Relaxed structures from a DFT study of these cases:
- (dimethylamino)trimethylsilane adsorbed on Si0.5Ge0.5(100), with OH on each dimer's Si and H on its Ge, on alternate sides of the row
- the reaction O-H* + SiMe3(NMe2) → O-SiMe3* + HNMe2 (SiMe3(NMe2) = (dimethylamino)trimethylsilane) on Si0.5Ge0.5(100), with OH on each dimer's Si and H on its Ge, on alternate sides of the row
- the reaction Ge-H* + SiMe3(NMe2) → Ge-SiMe3* + HNMe2 (SiMe3(NMe2) = (dimethylamino)trimethylsilane) on Si0.5Ge0.5(100), with OH on each dimer's Si and H on its Ge, on alternate sides of the row

They can include metastable forms and reference structures, such as a clean host or a free molecule. Learned potentials proposed many of the starting structures, and made any amorphous part.

A slab (C5Ge28H39NO4Si29), relaxed in r2SCAN+rVV10 with the first 32 atoms held:
106
Lattice="11.0667 0 0 0 11.0667 0 0 0 32.5" pbc="T T F"
H 3.598 0.842 6.015
H 9.121 0.841 6.006
H 4.704 1.916 6.021
H 10.257 1.954 6.036
H 0.807 3.582 6.037
H 6.372 3.599 6.017
H 1.93 4.685 6.029
H 7.483 4.721 6.046
H 9.133 6.326 6.044
H 3.584 6.371 6
H 4.724 7.488 6.036
H 10.237 7.505 6.044
H 0.831 9.102 6.049
H 6.342 9.119 6.042
H 1.928 10.234 6.017
H 7.467 10.225 6.018
Ge 2.767 0 6.959
Ge 8.3 0 6.959
Si 0 2.767 6.959
Ge 5.533 2.767 6.959
Ge 2.767 5.533 6.959
Si 8.3 5.533 6.959
Si 0 8.3 6.959
Si 5.533 8.3 6.959
Si 1.383 1.383 8.343
Ge 6.917 1.383 8.343
Si 4.15 4.15 8.343
Ge 9.683 4.15 8.343
Si 1.383 6.917 8.343
Si 6.917 6.917 8.343
Ge 4.15 9.683 8.343
Ge 9.683 9.683 8.343
Si 2.722 2.811 9.672
Si 0.046 5.518 9.704
Ge 5.534 5.53 9.718
Ge 2.755 8.275 9.743
Si 8.259 8.305 9.688
Si 5.549 11.049 9.715
Ge 0.002 0.038 9.761
Ge 8.333 2.738 9.787
Ge 4.117 1.391 10.983
Ge 9.663 6.906 10.995
Si 1.367 4.133 11.129
Si 6.932 4.161 11.059
Si 1.396 9.693 11.063
Si 9.718 1.391 11.223
Ge 4.166 6.915 11.218
Ge 6.909 9.669 11.166
Ge 5.532 2.779 12.374
Si 8.272 5.543 12.357
Ge 11.056 8.32 12.387
Si 2.772 11.059 12.351
Si 0.034 2.765 12.562
Ge 2.727 5.496 12.612
Si 5.546 8.3 12.63
Ge 8.345 11.057 12.636
Si 1.451 1.294 13.807
Ge 9.638 4.234 13.831
Si 4.091 9.767 13.818
Ge 6.834 1.433 13.932
Si 6.984 6.839 13.852
Si 9.768 9.605 13.932
Ge 4.22 4.091 13.958
Ge 1.285 6.965 13.951
Si 5.005 0.433 15.108
Ge 3.262 2.169 15.13
Si 6.073 5.067 15.139
Ge 8.805 7.762 15.129
Ge 2.267 8.888 15.095
Si 0.497 10.609 15.076
Ge 7.792 3.321 15.15
Si 10.527 6 15.168
H 2.715 8.582 16.536
H 2.825 2.494 16.577
H 8.194 2.978 16.597
O 10.847 5.406 16.65
H 8.362 8.141 16.555
O 5.376 10.95 16.632
O 0.065 11.063 16.62
O 5.767 5.436 16.728
H 4.966 5.938 16.913
H 0.589 0.708 17.001
H 5.99 0.424 17.135
H 2.534 5.731 17.335
H 10.972 6.006 17.459
H 10.583 8.572 17.984
H 1.252 8.366 18.214
C 2.858 6.018 18.34
H 3.259 7.033 18.305
H 3.664 5.345 18.645
H 0.474 3.747 18.694
C 0.277 8.189 18.67
N 0.072 6.76 18.909
H 9.047 6.939 18.865
Si 1.443 5.845 19.547
C 9.826 6.517 19.508
C 0.92 4.059 19.642
H 9.641 5.447 19.594
H 0.214 8.776 19.597
H 1.795 3.43 19.826
H 0.203 3.866 20.442
H 9.73 6.976 20.501
C 1.948 6.491 21.227
H 2.255 7.538 21.175
H 2.791 5.922 21.627
H 1.131 6.417 21.948

A slab (C5Ge28H39NO4Si29), relaxed in r2SCAN+rVV10 with the first 32 atoms held:
106
Lattice="11.0667 0 0 0 11.0667 0 0 0 32.5" pbc="T T F"
H 3.598 0.842 6.015
H 9.121 0.841 6.006
H 4.704 1.916 6.021
H 10.257 1.954 6.036
H 0.807 3.582 6.037
H 6.372 3.599 6.017
H 1.93 4.685 6.029
H 7.483 4.721 6.046
H 9.133 6.326 6.044
H 3.584 6.371 6
H 4.724 7.488 6.036
H 10.237 7.505 6.044
H 0.831 9.102 6.049
H 6.342 9.119 6.042
H 1.928 10.234 6.017
H 7.467 10.225 6.018
Ge 2.767 0 6.959
Ge 8.3 0 6.959
Si 0 2.767 6.959
Ge 5.533 2.767 6.959
Ge 2.767 5.533 6.959
Si 8.3 5.533 6.959
Si 0 8.3 6.959
Si 5.533 8.3 6.959
Si 1.383 1.383 8.343
Ge 6.917 1.383 8.343
Si 4.15 4.15 8.343
Ge 9.683 4.15 8.343
Si 1.383 6.917 8.343
Si 6.917 6.917 8.343
Ge 4.15 9.683 8.343
Ge 9.683 9.683 8.343
Si 2.725 2.808 9.674
Si 0.049 5.515 9.704
Ge 5.538 5.527 9.721
Ge 2.755 8.275 9.742
Si 8.256 8.307 9.687
Si 5.546 11.052 9.717
Ge 11.064 0.043 9.759
Ge 8.333 2.739 9.787
Ge 4.116 1.391 10.994
Ge 9.663 6.906 10.985
Si 1.369 4.129 11.132
Si 6.933 4.155 11.067
Si 1.395 9.699 11.055
Si 9.717 1.396 11.226
Ge 4.165 6.911 11.215
Ge 6.907 9.672 11.166
Ge 5.538 2.772 12.389
Si 8.28 5.546 12.355
Ge 11.052 8.325 12.371
Si 2.758 11.06 12.356
Si 0.043 2.761 12.571
Ge 2.737 5.484 12.614
Si 5.537 8.303 12.624
Ge 8.339 11.065 12.635
Si 1.45 1.29 13.833
Ge 9.642 4.234 13.835
Si 6.984 6.846 13.84
Si 4.084 9.768 13.812
Ge 1.292 6.974 13.926
Si 9.774 9.618 13.917
Ge 6.821 1.412 13.958
Ge 4.224 4.081 13.973
Si 4.991 0.404 15.147
Ge 3.266 2.162 15.149
Ge 7.789 3.32 15.136
Si 6.08 5.079 15.134
Si 10.526 6.031 15.133
Ge 8.8 7.783 15.113
Ge 2.275 8.873 15.107
Si 0.514 10.582 15.097
H 2.823 2.514 16.582
H 8.249 3.016 16.572
H 8.377 8.146 16.551
H 2.677 8.529 16.556
O 5.327 10.86 16.622
O 5.79 5.481 16.723
O 10.866 5.484 16.664
O 0.207 10.942 16.69
H 10.447 0.33 16.881
H 5.457 6.369 16.881
H 8.067 0.123 17.315
H 0.196 6.12 17.264
H 5.449 0.393 17.431
H 5.069 2.969 17.979
H 6.801 2.762 18.237
C 8.392 0.401 18.322
H 8.795 1.417 18.296
H 9.197 10.791 18.623
C 5.819 2.578 18.674
H 6.001 9.203 18.657
H 3.519 1.337 18.847
N 5.609 1.146 18.891
Si 6.975 0.223 19.527
C 4.293 0.899 19.483
H 4.102 10.895 19.549
H 5.741 3.154 19.606
C 6.447 9.505 19.607
H 7.317 8.868 19.786
H 5.728 9.311 20.406
H 4.198 1.34 20.485
C 7.481 0.856 21.211
H 7.796 1.901 21.166
H 8.318 0.278 21.611
H 6.66 0.784 21.929

A slab (C5Ge28H39NO4Si29), relaxed in r2SCAN+rVV10 with the first 32 atoms held:
106
Lattice="11.0667 0 0 0 11.0667 0 0 0 32.5" pbc="T T F"
H 3.598 0.842 6.015
H 9.121 0.841 6.006
H 4.704 1.916 6.021
H 10.257 1.954 6.036
H 0.807 3.582 6.037
H 6.372 3.599 6.017
H 1.93 4.685 6.029
H 7.483 4.721 6.046
H 9.133 6.326 6.044
H 3.584 6.371 6
H 4.724 7.488 6.036
H 10.237 7.505 6.044
H 0.831 9.102 6.049
H 6.342 9.119 6.042
H 1.928 10.234 6.017
H 7.467 10.225 6.018
Ge 2.767 0 6.959
Ge 8.3 0 6.959
Si 0 2.767 6.959
Ge 5.533 2.767 6.959
Ge 2.767 5.533 6.959
Si 8.3 5.533 6.959
Si 0 8.3 6.959
Si 5.533 8.3 6.959
Si 1.383 1.383 8.343
Ge 6.917 1.383 8.343
Si 4.15 4.15 8.343
Ge 9.683 4.15 8.343
Si 1.383 6.917 8.343
Si 6.917 6.917 8.343
Ge 4.15 9.683 8.343
Ge 9.683 9.683 8.343
Si 2.723 2.808 9.676
Si 0.047 5.518 9.704
Ge 5.537 5.529 9.72
Ge 2.755 8.273 9.74
Si 8.257 8.305 9.69
Si 5.547 11.052 9.716
Ge 0.001 0.041 9.761
Ge 8.333 2.738 9.785
Ge 4.117 1.391 10.992
Ge 9.664 6.906 10.994
Si 1.365 4.133 11.132
Si 6.937 4.158 11.062
Si 1.397 9.692 11.056
Si 9.717 1.397 11.223
Ge 4.163 6.913 11.215
Ge 6.906 9.673 11.167
Ge 5.535 2.782 12.38
Si 8.285 5.536 12.36
Ge 11.05 8.33 12.381
Si 2.771 11.046 12.352
Ge 8.339 0.001 12.633
Si 0.035 2.766 12.569
Ge 2.728 5.493 12.615
Si 5.536 8.302 12.625
Si 1.451 1.284 13.798
Si 6.981 6.839 13.827
Si 4.084 9.755 13.832
Ge 6.831 1.433 13.94
Ge 9.635 4.226 13.859
Ge 1.292 6.983 13.938
Si 9.766 9.622 13.925
Ge 4.211 4.082 13.964
Si 5 0.428 15.107
Ge 3.253 2.157 15.12
Si 6.048 5.092 15.124
Si 10.52 6.042 15.135
Ge 8.788 7.781 15.106
Ge 2.259 8.887 15.126
Si 0.493 10.614 15.086
Ge 7.767 3.329 15.163
H 8.359 8.127 16.545
O 0.032 0.007 16.613
H 2.81 2.459 16.563
H 8.172 2.989 16.61
H 2.662 8.54 16.572
O 5.361 10.93 16.626
O 10.832 5.527 16.681
O 5.612 5.563 16.659
H 0.641 0.586 17.083
H 6.168 6.241 17.055
H 2.359 4.711 17.194
H 0.359 6.066 17.211
H 5.682 0.515 17.257
H 0.505 3.037 17.555
H 5.149 2.59 17.761
H 2.887 0.226 17.869
C 2.656 4.554 18.243
H 3.734 4.699 18.292
C 0.851 2.998 18.598
N 2.276 3.234 18.692
C 5.097 2.482 18.849
H 2.176 5.341 18.848
C 2.862 0.371 18.953
H 0.586 2.026 19.019
H 0.276 3.759 19.145
H 5.774 1.679 19.161
H 1.866 0.101 19.315
H 5.495 3.406 19.274
Si 3.356 2.112 19.439
H 3.559 10.713 19.381
C 3.328 2.218 21.31
H 2.326 2.02 21.699
H 3.623 3.213 21.652
H 4.008 1.494 21.767

A slab (C5Ge28H39NO4Si29), relaxed in r2SCAN+rVV10 with the first 32 atoms held:
106
Lattice="11.0667 0 0 0 11.0667 0 0 0 32.5" pbc="T T F"
H 3.598 0.842 6.015
H 9.121 0.841 6.006
H 4.704 1.916 6.021
H 10.257 1.954 6.036
H 0.807 3.582 6.037
H 6.372 3.599 6.017
H 1.93 4.685 6.029
H 7.483 4.721 6.046
H 9.133 6.326 6.044
H 3.584 6.371 6
H 4.724 7.488 6.036
H 10.237 7.505 6.044
H 0.831 9.102 6.049
H 6.342 9.119 6.042
H 1.928 10.234 6.017
H 7.467 10.225 6.018
Ge 2.767 0 6.959
Ge 8.3 0 6.959
Si 0 2.767 6.959
Ge 5.533 2.767 6.959
Ge 2.767 5.533 6.959
Si 8.3 5.533 6.959
Si 0 8.3 6.959
Si 5.533 8.3 6.959
Si 1.383 1.383 8.343
Ge 6.917 1.383 8.343
Si 4.15 4.15 8.343
Ge 9.683 4.15 8.343
Si 1.383 6.917 8.343
Si 6.917 6.917 8.343
Ge 4.15 9.683 8.343
Ge 9.683 9.683 8.343
Si 2.722 2.812 9.674
Si 0.048 5.519 9.704
Ge 5.532 5.531 9.718
Ge 2.753 8.275 9.742
Si 8.26 8.305 9.689
Si 5.547 11.052 9.715
Ge 0.004 0.035 9.762
Ge 8.334 2.737 9.784
Ge 4.115 1.392 10.987
Ge 9.668 6.909 10.994
Si 1.368 4.137 11.133
Si 6.933 4.16 11.053
Si 1.395 9.687 11.069
Si 9.722 1.394 11.219
Ge 4.159 6.912 11.218
Ge 6.906 9.671 11.163
Si 8.278 5.54 12.346
Ge 5.535 2.783 12.373
Ge 11.058 8.313 12.403
Si 2.769 11.055 12.355
Si 0.035 2.769 12.563
Ge 2.722 5.5 12.627
Si 5.537 8.302 12.622
Ge 8.348 11.06 12.625
Si 1.449 1.293 13.807
Ge 9.641 4.243 13.829
Si 6.986 6.844 13.823
Si 4.086 9.76 13.823
Ge 6.845 1.435 13.922
Si 9.766 9.617 13.929
Ge 4.22 4.088 13.96
Ge 1.286 6.967 13.987
Si 5.024 0.422 15.093
Ge 3.282 2.149 15.111
Ge 7.786 3.332 15.14
Si 6.063 5.09 15.114
Ge 8.793 7.773 15.112
Ge 2.261 8.903 15.12
Si 0.487 10.622 15.089
Si 10.506 6.013 15.187
H 8.338 8.131 16.542
O 0.035 0.013 16.621
H 2.872 2.451 16.565
H 8.189 2.988 16.589
H 2.698 8.606 16.566
O 5.401 10.951 16.621
O 10.686 5.456 16.699
O 5.627 5.552 16.654
H 0.517 0.749 17.013
H 6.172 6.242 17.045
H 6.043 0.412 17.102
H 2.904 6.188 17.224
H 0.365 5.632 17.378
H 0.241 3.037 17.638
H 2.786 4.47 17.603
C 2.718 5.472 18.028
H 1.484 7.779 18.33
H 1.7 2.425 18.455
C 0.701 2.838 18.611
N 1.39 5.698 18.606
H 3.522 5.59 18.767
H 0.101 2.084 19.128
C 1.274 7.061 19.127
H 9.497 5.16 19.2
H 0.261 7.245 19.485
Si 0.736 4.405 19.626
H 1.98 7.255 19.946
C 10.066 4.893 20.093
H 9.563 4.049 20.57
H 10.032 5.73 20.792
H 2.823 3.896 20.877
C 1.8 4.171 21.145
H 1.845 5.08 21.749
H 1.403 3.375 21.779

A slab (C5Ge28H39NO4Si29), relaxed in r2SCAN+rVV10 with the first 32 atoms held:
106
Lattice="11.0667 0 0 0 11.0667 0 0 0 32.5" pbc="T T F"
H 3.598 0.842 6.015
H 9.121 0.841 6.006
H 4.704 1.916 6.021
H 10.257 1.954 6.036
H 0.807 3.582 6.037
H 6.372 3.599 6.017
H 1.93 4.685 6.029
H 7.483 4.721 6.046
H 9.133 6.326 6.044
H 3.584 6.371 6
H 4.724 7.488 6.036
H 10.237 7.505 6.044
H 0.831 9.102 6.049
H 6.342 9.119 6.042
H 1.928 10.234 6.017
H 7.467 10.225 6.018
Ge 2.767 0 6.959
Ge 8.3 0 6.959
Si 0 2.767 6.959
Ge 5.533 2.767 6.959
Ge 2.767 5.533 6.959
Si 8.3 5.533 6.959
Si 0 8.3 6.959
Si 5.533 8.3 6.959
Si 1.383 1.383 8.343
Ge 6.917 1.383 8.343
Si 4.15 4.15 8.343
Ge 9.683 4.15 8.343
Si 1.383 6.917 8.343
Si 6.917 6.917 8.343
Ge 4.15 9.683 8.343
Ge 9.683 9.683 8.343
Si 2.723 2.809 9.676
Si 0.048 5.518 9.704
Ge 5.538 5.529 9.72
Ge 2.755 8.272 9.739
Si 8.257 8.305 9.69
Si 5.547 11.053 9.715
Ge 0.001 0.041 9.76
Ge 8.333 2.738 9.785
Ge 4.118 1.391 10.992
Ge 9.665 6.907 10.994
Si 1.365 4.134 11.132
Si 6.937 4.158 11.062
Si 1.397 9.692 11.055
Si 9.717 1.397 11.223
Ge 4.163 6.912 11.215
Ge 6.906 9.674 11.166
Ge 5.535 2.783 12.381
Si 8.287 5.535 12.36
Ge 11.051 8.331 12.382
Si 2.772 11.046 12.351
Ge 8.339 0.001 12.633
Si 0.035 2.767 12.568
Ge 2.728 5.494 12.616
Si 5.536 8.303 12.624
Si 1.452 1.285 13.794
Si 6.982 6.841 13.824
Si 4.082 9.755 13.832
Ge 6.831 1.434 13.941
Ge 9.635 4.225 13.86
Ge 1.291 6.983 13.939
Si 9.767 9.624 13.926
Ge 4.213 4.084 13.966
Si 4.998 0.428 15.106
Ge 3.252 2.158 15.119
Si 6.052 5.098 15.125
Si 10.519 6.041 15.135
Ge 8.79 7.781 15.105
Ge 2.256 8.889 15.127
Si 0.492 10.619 15.085
Ge 7.767 3.329 15.166
H 8.359 8.124 16.545
O 0.038 0.021 16.612
H 2.814 2.457 16.565
H 8.174 2.989 16.612
H 2.658 8.544 16.574
O 5.355 10.929 16.625
O 10.833 5.524 16.68
O 5.625 5.581 16.659
H 0.596 0.679 17.039
H 6.118 6.329 17.009
H 2.361 4.739 17.206
H 0.322 6.088 17.224
H 5.664 0.516 17.26
H 0.569 3.039 17.566
H 5.175 2.606 17.675
H 2.917 0.234 17.977
C 2.678 4.587 18.249
H 3.753 4.756 18.281
C 0.922 2.978 18.607
N 2.338 3.255 18.697
C 5.172 2.547 18.768
H 2.191 5.361 18.863
H 0.692 1.985 18.998
C 2.969 0.417 19.053
H 5.877 1.772 19.087
H 5.571 3.497 19.13
H 0.323 3.702 19.179
Si 3.463 2.179 19.448
H 2.008 0.142 19.495
H 3.711 10.789 19.455
C 3.522 2.367 21.311
H 3.806 3.382 21.598
H 4.244 1.68 21.761
H 2.547 2.159 21.759

A slab (C5Ge28H39NO4Si29), relaxed in r2SCAN+rVV10 with the first 32 atoms held:
106
Lattice="11.0667 0 0 0 11.0667 0 0 0 32.5" pbc="T T F"
H 3.598 0.842 6.015
H 9.121 0.841 6.006
H 4.704 1.916 6.021
H 10.257 1.954 6.036
H 0.807 3.582 6.037
H 6.372 3.599 6.017
H 1.93 4.685 6.029
H 7.483 4.721 6.046
H 9.133 6.326 6.044
H 3.584 6.371 6
H 4.724 7.488 6.036
H 10.237 7.505 6.044
H 0.831 9.102 6.049
H 6.342 9.119 6.042
H 1.928 10.234 6.017
H 7.467 10.225 6.018
Ge 2.767 0 6.959
Ge 8.3 0 6.959
Si 0 2.767 6.959
Ge 5.533 2.767 6.959
Ge 2.767 5.533 6.959
Si 8.3 5.533 6.959
Si 0 8.3 6.959
Si 5.533 8.3 6.959
Si 1.383 1.383 8.343
Ge 6.917 1.383 8.343
Si 4.15 4.15 8.343
Ge 9.683 4.15 8.343
Si 1.383 6.917 8.343
Si 6.917 6.917 8.343
Ge 4.15 9.683 8.343
Ge 9.683 9.683 8.343
Si 2.726 2.809 9.675
Si 0.048 5.517 9.703
Ge 5.541 5.523 9.722
Ge 2.756 8.274 9.74
Si 8.256 8.308 9.688
Si 5.547 11.053 9.716
Ge 11.062 0.043 9.757
Ge 8.332 2.738 9.788
Ge 4.121 1.393 10.993
Ge 9.66 6.906 10.988
Si 1.394 9.698 11.048
Si 1.367 4.132 11.129
Si 6.933 4.148 11.074
Si 9.713 1.394 11.227
Ge 4.17 6.912 11.212
Ge 6.907 9.676 11.167
Si 2.763 11.056 12.343
Ge 5.54 2.764 12.405
Si 8.281 5.54 12.358
Ge 11.053 8.33 12.368
Ge 8.334 0.001 12.645
Si 0.037 2.764 12.564
Ge 2.738 5.489 12.606
Si 5.537 8.308 12.623
Si 1.455 1.293 13.805
Ge 9.64 4.228 13.842
Si 6.982 6.845 13.832
Si 4.081 9.773 13.807
Ge 1.304 6.986 13.915
Si 9.771 9.616 13.917
Ge 6.828 1.415 13.989
Ge 4.214 4.084 13.971
Ge 3.261 2.16 15.139
Si 6.048 5.103 15.131
Si 10.554 6.023 15.118
Ge 8.818 7.759 15.092
Ge 2.269 8.889 15.105
Si 0.499 10.607 15.071
Si 4.983 0.402 15.157
Ge 7.775 3.346 15.154
H 8.409 8.098 16.537
O 0.044 0 16.607
H 2.792 2.499 16.572
H 8.22 3.05 16.599
H 2.672 8.544 16.553
O 5.214 10.845 16.64
O 10.919 5.509 16.656
O 5.606 5.557 16.666
H 0.597 0.674 17.012
H 6.067 6.311 17.048
H 0.515 6.024 17.123
H 8.402 0.699 17.294
H 5.89 0.044 17.355
H 5.883 8.536 17.67
H 8.341 10.055 17.714
C 8.221 11.063 18.112
H 6.896 2.262 18.344
N 6.867 0.182 18.644
H 7.316 7.98 18.57
C 6.298 8.362 18.668
H 8.996 0.165 18.871
C 6.685 1.546 19.144
H 3.905 10.588 19.109
H 5.697 7.597 19.165
H 5.655 1.697 19.466
Si 6.221 9.946 19.654
H 7.356 1.775 19.983
C 4.445 10.364 20.032
H 3.959 9.508 20.504
H 4.341 0.146 20.711
H 8.261 9.545 21.02
C 7.215 9.779 21.229
H 7.189 10.697 21.822
H 6.818 8.975 21.854

A slab (C3Ge28H32O4Si29), relaxed in r2SCAN+rVV10 with the first 32 atoms held:
96
Lattice="11.0667 0 0 0 11.0667 0 0 0 32.5" pbc="T T F"
H 3.598 0.842 6.015
H 9.121 0.841 6.005
H 4.704 1.916 6.021
H 10.257 1.954 6.036
H 0.807 3.582 6.037
H 6.372 3.599 6.017
H 1.93 4.685 6.029
H 7.483 4.721 6.046
H 9.133 6.326 6.044
H 3.584 6.371 6
H 4.724 7.489 6.036
H 10.237 7.505 6.044
H 0.831 9.102 6.049
H 6.342 9.119 6.042
H 1.928 10.234 6.017
H 7.467 10.225 6.018
Ge 2.767 0 6.959
Ge 8.3 0 6.959
Si 0 2.767 6.959
Ge 5.533 2.767 6.959
Ge 2.767 5.533 6.959
Si 8.3 5.533 6.959
Si 0 8.3 6.959
Si 5.533 8.3 6.959
Si 1.383 1.383 8.343
Ge 6.917 1.383 8.343
Si 4.15 4.15 8.343
Ge 9.683 4.15 8.343
Si 1.383 6.917 8.343
Si 6.917 6.917 8.343
Ge 4.15 9.683 8.343
Ge 9.683 9.683 8.343
Si 2.72 2.809 9.674
Si 0.047 5.516 9.703
Ge 5.54 5.529 9.721
Ge 2.756 8.276 9.742
Si 8.256 8.303 9.688
Si 5.545 11.051 9.715
Ge 0.003 0.043 9.759
Ge 8.335 2.738 9.787
Ge 4.11 1.388 10.988
Ge 9.662 6.902 10.992
Si 1.363 4.131 11.132
Si 6.941 4.161 11.065
Si 1.399 9.7 11.059
Si 9.721 1.396 11.225
Ge 4.167 6.914 11.216
Ge 6.904 9.669 11.163
Ge 5.527 2.783 12.366
Si 8.291 5.535 12.372
Ge 11.051 8.329 12.367
Si 2.77 11.053 12.367
Si 0.037 2.765 12.577
Ge 2.726 5.495 12.608
Si 5.538 8.304 12.631
Ge 8.344 11.057 12.623
Si 1.451 1.29 13.824
Si 6.987 6.844 13.837
Si 4.08 9.754 13.842
Ge 6.826 1.425 13.91
Ge 9.651 4.231 13.876
Ge 1.295 6.992 13.921
Si 9.771 9.612 13.916
Ge 4.212 4.086 13.953
Si 5.013 0.426 15.105
Ge 3.276 2.162 15.131
Ge 7.752 3.321 15.131
Si 6.044 5.094 15.118
Ge 8.8 7.776 15.118
Ge 2.254 8.882 15.132
Si 0.486 10.607 15.092
Si 10.555 6.053 15.156
H 8.365 8.146 16.549
H 2.873 2.491 16.581
H 8.113 2.944 16.583
H 2.656 8.524 16.572
O 0.001 11.047 16.615
O 5.397 10.951 16.627
O 5.598 5.528 16.657
O 11.013 5.681 16.673
H 0.423 0.749 17.011
H 10.405 2.756 17.097
H 6.103 6.235 17.069
H 5.946 0.465 17.161
H 0.977 2.94 17.76
C 10.983 3.138 17.943
H 8.244 4.989 17.91
Si 10.716 4.976 18.135
C 8.964 5.363 18.643
H 8.824 6.443 18.74
H 10.678 2.587 18.836
H 1.892 5.532 18.984
C 0.87 5.698 19.334
H 0.725 6.775 19.439
H 8.718 4.906 19.604
H 0.776 5.247 20.325

A slab (C3Ge28H32O4Si29), relaxed in r2SCAN+rVV10 with the first 32 atoms held:
96
Lattice="11.0667 0 0 0 11.0667 0 0 0 32.5" pbc="T T F"
H 3.598 0.842 6.015
H 9.121 0.841 6.005
H 4.704 1.916 6.021
H 10.257 1.954 6.036
H 0.807 3.582 6.037
H 6.372 3.599 6.016
H 1.93 4.685 6.029
H 7.483 4.721 6.046
H 9.133 6.326 6.044
H 3.584 6.371 6
H 4.724 7.488 6.036
H 10.237 7.505 6.044
H 0.831 9.102 6.049
H 6.342 9.119 6.042
H 1.928 10.234 6.016
H 7.467 10.225 6.018
Ge 2.767 0 6.959
Ge 8.3 0 6.959
Si 0 2.767 6.959
Ge 5.533 2.767 6.959
Ge 2.767 5.533 6.959
Si 8.3 5.533 6.959
Si 0 8.3 6.959
Si 5.533 8.3 6.959
Si 1.383 1.383 8.343
Ge 6.917 1.383 8.343
Si 4.15 4.15 8.343
Ge 9.683 4.15 8.343
Si 1.383 6.917 8.343
Si 6.917 6.917 8.343
Ge 4.15 9.683 8.343
Ge 9.683 9.683 8.343
Si 2.721 2.81 9.675
Si 0.046 5.516 9.704
Ge 5.537 5.529 9.721
Ge 2.755 8.276 9.741
Si 8.257 8.303 9.689
Si 5.546 11.049 9.714
Ge 0.003 0.042 9.76
Ge 8.336 2.739 9.785
Ge 4.112 1.386 10.987
Ge 9.66 6.901 10.995
Si 1.363 4.133 11.134
Si 6.942 4.162 11.062
Si 1.398 9.695 11.059
Si 9.724 1.402 11.223
Ge 4.16 6.912 11.215
Ge 6.903 9.668 11.164
Ge 5.539 2.775 12.363
Si 8.279 5.542 12.374
Ge 11.056 8.32 12.373
Si 2.766 11.054 12.362
Si 0.037 2.772 12.581
Ge 2.722 5.494 12.616
Si 5.535 8.296 12.626
Ge 8.348 11.063 12.615
Si 1.451 1.291 13.825
Si 6.97 6.841 13.849
Si 4.083 9.753 13.826
Ge 6.845 1.43 13.917
Ge 4.225 4.081 13.944
Ge 9.649 4.247 13.874
Si 9.767 9.615 13.901
Ge 1.287 6.982 13.951
Si 5.03 0.413 15.091
Ge 3.299 2.144 15.114
Ge 7.777 3.322 15.15
Si 6.059 5.069 15.139
Ge 8.765 7.811 15.111
Ge 2.254 8.898 15.121
Si 0.476 10.608 15.085
Si 10.495 6.091 15.168
H 2.686 5.086 16.445
H 8.355 8.18 16.543
H 2.924 2.454 16.575
H 0.436 2.839 16.594
H 8.155 2.967 16.602
H 2.666 8.575 16.568
O 5.398 10.932 16.613
O 11.058 11.023 16.614
O 5.737 5.435 16.722
O 10.782 5.75 16.74
H 4.855 5.763 16.924
H 0.356 0.763 16.991
H 5.992 0.409 17.136
C 2.439 5.337 17.483
C 0.299 3.124 17.643
H 2.626 6.403 17.635
Si 0.647 4.949 17.836
H 10.336 2.894 17.925
H 3.105 4.765 18.135
H 0.975 2.526 18.26
C 0.161 5.549 19.523
H 0.338 6.622 19.618
H 10.167 5.368 19.709
H 0.731 5.043 20.306

A slab (Ge28H24O4Si28), relaxed in r2SCAN+rVV10 with the first 32 atoms held:
84
Lattice="11.0667 0 0 0 11.0667 0 0 0 32.5" pbc="T T F"
H 3.598 0.842 6.015
H 9.121 0.841 6.005
H 4.704 1.916 6.021
H 10.257 1.954 6.036
H 0.807 3.582 6.037
H 6.372 3.599 6.017
H 1.93 4.685 6.029
H 7.483 4.721 6.046
H 9.133 6.326 6.044
H 3.584 6.371 6
H 4.724 7.489 6.036
H 10.237 7.505 6.044
H 0.831 9.102 6.049
H 6.342 9.119 6.042
H 1.928 10.234 6.017
H 7.467 10.225 6.018
Ge 2.767 0 6.959
Ge 8.3 0 6.959
Si 0 2.767 6.959
Ge 5.533 2.767 6.959
Ge 2.767 5.533 6.959
Si 8.3 5.533 6.959
Si 0 8.3 6.959
Si 5.533 8.3 6.959
Si 1.383 1.383 8.343
Ge 6.917 1.383 8.343
Si 4.15 4.15 8.343
Ge 9.683 4.15 8.343
Si 1.383 6.917 8.343
Si 6.917 6.917 8.343
Ge 4.15 9.683 8.343
Ge 9.683 9.683 8.343
Si 2.723 2.809 9.674
Si 0.048 5.517 9.702
Ge 5.537 5.53 9.721
Ge 2.755 8.276 9.742
Si 8.256 8.305 9.688
Si 5.547 11.051 9.714
Ge 0.001 0.042 9.761
Ge 8.334 2.738 9.786
Ge 4.115 1.389 10.988
Ge 9.663 6.904 10.989
Si 1.364 4.131 11.13
Si 6.937 4.159 11.063
Si 1.397 9.696 11.06
Si 9.718 1.394 11.225
Ge 4.165 6.916 11.217
Ge 6.905 9.671 11.166
Ge 5.534 2.776 12.375
Si 8.286 5.538 12.361
Ge 11.051 8.325 12.375
Si 2.771 11.054 12.359
Si 0.035 2.766 12.569
Ge 2.725 5.495 12.608
Si 5.539 8.305 12.632
Ge 8.339 11.062 12.632
Si 1.449 1.288 13.811
Si 6.985 6.839 13.835
Si 4.082 9.761 13.835
Ge 6.835 1.435 13.938
Ge 9.645 4.234 13.856
Ge 1.293 6.982 13.935
Si 9.766 9.611 13.92
Ge 4.213 4.085 13.952
Si 5.007 0.429 15.113
Ge 3.261 2.165 15.13
Si 6.043 5.09 15.121
Ge 8.789 7.779 15.123
Ge 2.26 8.884 15.124
Si 0.489 10.602 15.08
Ge 7.773 3.336 15.153
Si 10.525 6.054 15.152
H 2.822 2.502 16.573
H 8.176 2.985 16.598
O 5.572 5.538 16.646
H 8.358 8.139 16.556
H 2.663 8.539 16.567
O 5.373 10.935 16.631
O 0 11.05 16.602
O 10.821 5.69 16.74
H 0.507 5.122 16.925
H 0.651 0.43 17.149
H 6.121 6.19 17.089
H 5.917 0.436 17.182
